Relaxed structures: InAs0.375P0.625/Zn0.3125Mg0.6875S0.25Se0.75 on InP(110)

Each layer is strained to the substrate's lattice, and an alloy is one quasirandom cell.

Bulk Zn0.3125Mg0.6875S0.25Se0.75, strained in its (110) plane (11 Mg, 4 S, 12 Se and 5 Zn atoms), relaxed in r2SCAN+rVV10:
32
Lattice="8.3226 0 0 0 11.77 0 0 0 8.0308" pbc="T T T"
Mg 4.16 0.03 1.03
Zn 0.033 0.167 1.009
Se 2.105 4.361 1.008
Zn 4.139 5.807 1.011
Se 1.999 10.414 1.03
Se 6.349 10.44 1.021
Se 6.204 4.405 1.057
Mg 0.004 5.872 1.082
S 0.018 1.55 2.947
Se 4.164 1.594 3.027
Zn 2.025 2.881 2.984
Zn 6.323 2.874 2.993
Se 4.146 7.332 2.962
S 0.017 7.374 3.022
Mg 2.016 8.827 3.045
Mg 6.309 8.781 2.993
Mg 0.063 0.085 4.993
Se 2.032 4.282 5.016
Se 6.295 4.321 4.974
Mg 4.159 5.745 4.993
Mg 0.006 5.866 4.954
S 2.038 10.333 4.999
Se 6.254 10.37 5.008
Mg 4.063 11.737 4.992
Se 4.079 1.527 7.012
Se 0.016 7.358 7.029
Mg 2.077 8.885 6.997
S 0.074 1.486 7.072
Mg 6.305 2.833 7.055
Zn 2.004 2.875 7.057
Se 4.149 7.307 7.063
Mg 6.248 8.83 7.054

A superlattice of the two layers (12 As, 32 In, 22 Mg, 20 P, 8 S, 24 Se and 10 Zn atoms), relaxed in r2SCAN:
128
Lattice="8.3226 0 0 0 11.77 0 0 0 33.077" pbc="T T T"
As 2.063 4.373 0.952
P 6.245 4.419 0.995
P 2.078 10.257 0.999
P 6.242 10.279 1.035
In 0.012 11.699 1.101
In 4.188 5.862 1.166
In 8.283 5.876 1.199
In 4.148 11.684 1.166
In 6.239 3.074 3.132
In 2.075 8.869 3.121
As 4.177 1.495 3.227
As 8.297 1.487 3.192
In 2.073 3.008 3.169
P 4.168 7.416 3.187
P 8.305 7.423 3.211
In 6.238 8.92 3.182
As 2.077 4.47 5.332
As 6.238 4.467 5.345
In 4.16 6.029 5.342
As 2.079 10.299 5.327
P 6.236 10.294 5.345
In 4.205 0.037 5.391
In 8.271 0.034 5.375
In 8.316 6.025 5.351
In 2.075 2.927 7.448
P 4.173 1.487 7.475
P 8.304 1.48 7.474
In 6.24 2.972 7.499
P 4.171 7.41 7.483
P 8.306 7.415 7.479
In 2.078 8.841 7.497
In 6.238 8.88 7.462
In 4.16 11.768 9.535
In 8.319 0.003 9.555
As 2.076 4.463 9.568
P 6.242 4.469 9.561
In 4.203 5.972 9.591
In 8.277 5.975 9.578
P 2.078 10.315 9.563
P 6.24 10.314 9.566
In 2.081 8.86 11.649
As 4.177 1.472 11.687
As 8.303 1.454 11.738
In 2.074 2.99 11.718
In 6.245 3.042 11.656
P 4.176 7.415 11.706
P 8.307 7.423 11.682
In 6.24 8.909 11.696
As 6.248 4.49 13.831
In 0.001 6.054 13.835
As 2.093 10.299 13.844
P 6.234 10.299 13.845
In 8.282 0.027 13.95
In 4.208 0.056 13.881
As 2.077 4.49 13.853
In 4.163 6.045 13.872
In 2.091 2.876 15.901
In 6.24 2.895 15.898
In 2.07 8.752 15.942
In 6.255 8.789 15.886
P 4.174 1.458 15.977
P 8.311 7.339 16.017
P 8.32 1.454 16.061
P 4.174 7.33 16.078
Zn 4.169 5.893 17.944
Zn 0.015 0.155 18.002
Se 6.344 10.374 18.037
Mg 4.171 11.763 17.986
Se 2.138 4.412 18.093
Se 6.198 4.406 18.096
Mg 0.004 5.885 18.056
Se 1.996 10.376 18.072
S 0.024 1.508 19.981
Se 4.161 1.534 20.012
Zn 2.033 2.844 20.012
Zn 6.319 2.815 20.003
S 0.018 7.333 20.04
Se 4.148 7.313 19.992
Mg 6.316 8.727 20.017
Mg 2.01 8.777 20.086
Mg 0.086 0.054 22.02
Se 2.038 4.249 22.036
Se 6.286 4.288 21.97
Mg 4.155 5.719 22.009
Mg 0.008 5.819 21.963
S 2.052 10.305 22.012
Se 6.275 10.345 22.002
Mg 4.084 11.698 21.999
Se 4.09 1.488 24.019
Se 0.011 7.326 24.025
Mg 2.07 8.849 23.995
Mg 6.25 8.807 24.043
S 0.073 1.453 24.083
Zn 2.01 2.838 24.069
Mg 6.311 2.808 24.053
Se 4.15 7.285 24.066
Zn 0.027 0.115 26.04
Se 2.102 4.337 26.037
Zn 4.139 5.779 26.043
Se 6.208 4.382 26.078
Mg 0.007 5.855 26.112
Se 1.995 10.366 26.061
Se 6.337 10.395 26.052
Mg 4.151 11.761 26.065
S 0.011 1.52 27.959
Zn 2.022 2.847 28
Zn 6.313 2.846 28.005
Se 4.142 7.304 27.994
Mg 6.313 8.748 28.03
Se 4.159 1.549 28.071
S 0.012 7.331 28.071
Mg 2.004 8.787 28.081
Mg 0.079 0.059 29.984
Se 2.034 4.229 30.037
Se 6.284 4.276 30
Mg 4.15 5.691 29.998
Mg 0.007 5.801 29.988
S 2.046 10.316 30.01
Se 6.276 10.352 30.03
Mg 4.084 11.696 30.044
Se 0.002 7.35 32.034
Se 4.151 7.331 31.997
Mg 2.076 8.87 32.001
S 0.07 1.446 32.055
Se 4.094 1.485 32.091
Mg 6.326 2.836 32.114
Zn 1.996 2.865 32.123
Mg 6.237 8.83 32.08
